Relaxed structures from a DFT study of the Rh2Si-terminated MnP-type RhSi(101) / 7.7 Cl atoms per nm² / Rh2Si-terminated MnP-type RhSi(101) junction

They can include metastable forms and reference structures, such as a clean host or a free molecule. Learned potentials proposed many of the starting structures, and made any amorphous part.

One of the parted halves (Cl4Rh37Si38), relaxed in r2SCAN with the first 36 atoms held:
79
Lattice="8.9985 0 0 -3.1828 8.7059 0 0 0 40" pbc="T T F"
Si 2.181 2.304 28.302
Si 1.12 5.206 28.302
Si 0.059 8.108 28.302
Si 7.725 1.041 28.778
Si 6.664 3.943 28.778
Si 5.603 6.845 28.778
Rh 0.979 0.22 29.007
Rh 5.465 0.214 29.024
Rh -0.081 3.122 29.007
Rh 4.404 3.116 29.024
Rh -1.142 6.024 29.007
Rh 3.343 6.018 29.024
Rh 2.266 2.335 30.719
Rh 6.78 2.34 30.702
Rh 1.205 5.237 30.719
Rh 5.719 5.242 30.702
Rh 0.145 8.139 30.719
Rh 4.658 8.144 30.702
Si 4.52 1.514 30.948
Si 3.459 4.416 30.948
Si 2.398 7.318 30.948
Si 1.065 0.251 31.424
Si 0.004 3.153 31.424
Si -1.057 6.055 31.424
Si 7.763 1.055 32.486
Si 6.702 3.957 32.486
Si 5.641 6.859 32.486
Si 3.248 2.694 32.962
Si 2.187 5.596 32.962
Si 1.126 8.498 32.962
Rh 0.987 1.867 33.209
Rh 5.501 1.873 33.191
Rh -0.074 4.769 33.209
Rh 4.44 4.775 33.191
Rh -1.134 7.671 33.209
Rh 3.379 7.677 33.191
Cl 1.683 2.049 18.439
Cl 0.11 4.535 19.827
Cl -2.008 7.313 19.823
Cl 5.902 1.469 20.009
Si 0.659 2.501 20.159
Rh 8.007 1.272 21.142
Si 5.576 6.842 21.331
Rh 5.64 1.821 22.349
Rh 1.298 2.054 22.364
Rh 0.131 4.822 22.422
Rh 4.677 4.961 22.39
Rh -1.002 7.71 22.368
Rh 3.615 7.705 22.36
Si 3.421 1.113 22.634
Si 2.455 4.109 22.603
Si 1.339 6.901 22.584
Si 0.019 0.023 22.96
Si 7.948 2.748 22.954
Si 6.93 5.605 23.086
Si 5.582 3.508 24.048
Si 6.657 0.635 24.109
Si 4.532 6.481 24.148
Si 2.184 2.331 24.63
Si 1.092 5.185 24.595
Si 0.01 8.083 24.571
Rh 4.407 1.446 24.841
Rh -0.103 1.496 24.845
Rh -2.258 7.313 24.833
Rh 2.267 7.284 24.839
Rh -1.165 4.288 24.851
Rh 3.365 4.4 24.864
Rh 2.266 0.686 26.526
Rh 6.746 0.68 26.536
Rh 1.2 3.592 26.53
Rh 5.682 3.573 26.521
Rh 0.123 6.488 26.513
Rh 4.622 6.499 26.544
Si 6.868 5.66 26.738
Si 7.932 2.758 26.777
Si 5.817 8.575 26.761
Si 4.485 1.5 27.249
Si 2.353 7.304 27.246
Si 3.428 4.403 27.255
